Relaxed surfaces of ScSbTe3 (Pnma)

Miller indices refer to the conventional cell with roughly a = 10.7 Å, b = 4.2 Å, c = 14.8 Å. A slab's termination, or an adsorbate's site, needn't be the most stable one. Unless it was free, the lattice is the bulk crystal's, which may come from another functional.

A (001) slab (4 Sb, 4 Sc and 12 Te atoms), relaxed in r2SCAN+D4:
20
Lattice="4.1922 0 0 0 10.5724 0 0 0 28.4738" pbc="T T F"
Te 1.048 8.512 7.387
Te 3.144 5.233 8.649
Sb 3.144 10.093 8.615
Sc 1.048 6.817 9.836
Te 1.048 1.737 10.191
Sc 3.144 3.722 11.038
Te 3.144 8.679 11.033
Te 1.048 5.271 12.267
Sb 1.048 0.514 12.794
Te 3.144 2.284 13.657
Te 3.144 7.57 14.817
Sb 1.048 5.8 15.68
Te 1.048 10.558 16.206
Te 3.144 3.393 17.441
Sc 3.144 9.008 17.436
Te 1.048 7.024 18.282
Sc 1.048 1.531 18.638
Te 3.144 10.519 19.824
Sb 3.144 4.807 19.859
Te 1.048 3.225 21.087

A (103) slab (12 Sb, 12 Sc and 36 Te atoms), relaxed in r2SCAN+D4 with the first 38 atoms held:
60
Lattice="4.1922 0 0 0 34.9902 0 0 0 32.0151" pbc="T T F"
Sc 1.048 19.165 11.737
Te 3.144 8.122 11.915
Sb 1.048 6.15 12.067
Te 3.144 3.379 12.614
Sc 1.048 1.223 12.697
Te 3.144 13.421 13.057
Te 1.048 16.691 13.137
Te 3.144 34.287 13.184
Te 3.144 20.489 13.44
Te 1.048 24.085 14.11
Te 1.048 10.287 14.366
Te 3.144 27.883 14.413
Te 1.048 31.152 14.493
Te 1.048 6.205 14.936
Sc 3.144 8.361 14.854
Sb 3.144 3.433 15.484
Te 1.048 1.462 15.636
Sc 3.144 25.409 15.814
Sb 1.048 21.853 15.914
Sb 3.144 32.304 16.101
Sc 1.048 28.748 16.201
Te 3.144 17.705 16.379
Sb 1.048 15.734 16.532
Te 3.144 12.962 17.079
Sc 1.048 10.806 17.161
Te 3.144 23.005 17.522
Te 3.144 8.88 17.649
Te 1.048 26.274 17.602
Te 3.144 30.072 17.905
Te 1.048 33.668 18.575
Te 1.048 19.87 18.831
Te 3.144 2.476 18.878
Te 1.048 5.746 18.958
Sc 3.144 17.944 19.318
Te 1.048 15.788 19.401
Sb 3.144 13.017 19.948
Te 1.048 11.045 20.101
Sc 3.144 0.002 20.278
Te 3.144 33.489 7.35
Sb 1.048 31.602 7.87
Te 1.048 14.543 9.625
Te 1.048 0.886 9.877
Te 3.144 18.322 9.928
Te 1.048 21.675 10.06
Sc 3.144 33.945 10.364
Te 1.048 31.779 10.618
Sc 3.144 15.875 11.293
Sb 1.048 12.396 11.41
Sb 3.144 22.721 11.753
Sb 1.048 31.436 20.263
Sb 3.144 6.77 20.605
Sc 1.048 3.292 20.723
Te 3.144 22.378 21.397
Sc 1.048 20.212 21.651
Te 3.144 32.482 21.955
Te 1.048 0.845 22.087
Te 3.144 18.281 22.138
Te 3.144 4.623 22.39
Sb 3.144 22.555 24.145
Te 1.048 20.668 24.665

A (102) slab (8 Sb, 8 Sc and 24 Te atoms), relaxed in r2SCAN+D4 with the first 21 atoms held:
40
Lattice="4.1922 0 0 0 25.796 0 0 0 30.8461" pbc="T T F"
Te 1.048 14.611 12.566
Sc 1.048 1.005 13.273
Te 3.144 24.819 13.42
Sb 1.048 5.967 13.506
Te 3.144 18.299 13.522
Te 3.144 3.142 13.565
Te 3.144 7.935 13.697
Sb 1.048 12.101 13.957
Te 1.048 21.505 14.167
Sc 3.144 15.62 14.473
Sc 1.048 18.842 15.433
Te 3.144 12.957 15.74
Sb 3.144 22.362 15.949
Te 1.048 0.731 16.209
Te 1.048 5.524 16.341
Sb 3.144 2.699 16.401
Te 1.048 16.163 16.384
Te 1.048 9.643 16.486
Sc 3.144 7.661 16.633
Te 3.144 19.851 17.34
Te 1.048 23.277 18.622
Te 3.144 25.047 7.531
Sb 1.048 23.099 7.726
Te 1.048 1.17 10.441
Te 1.048 22.805 10.463
Sc 3.144 24.978 10.582
Sc 1.048 9.642 19.32
Te 3.144 11.792 19.442
Te 3.144 7.656 19.466
Te 3.144 0.995 19.56
Sb 1.048 20.753 19.843
Te 1.048 4.174 20.058
Sc 3.144 24.141 20.662
Sc 1.048 1.528 21.502
Te 3.144 21.371 21.745
Sb 3.144 4.985 21.827
Sb 3.144 11.437 22.185
Te 1.048 9.502 22.367
Te 1.048 24.714 22.548
Te 3.144 2.627 23.329
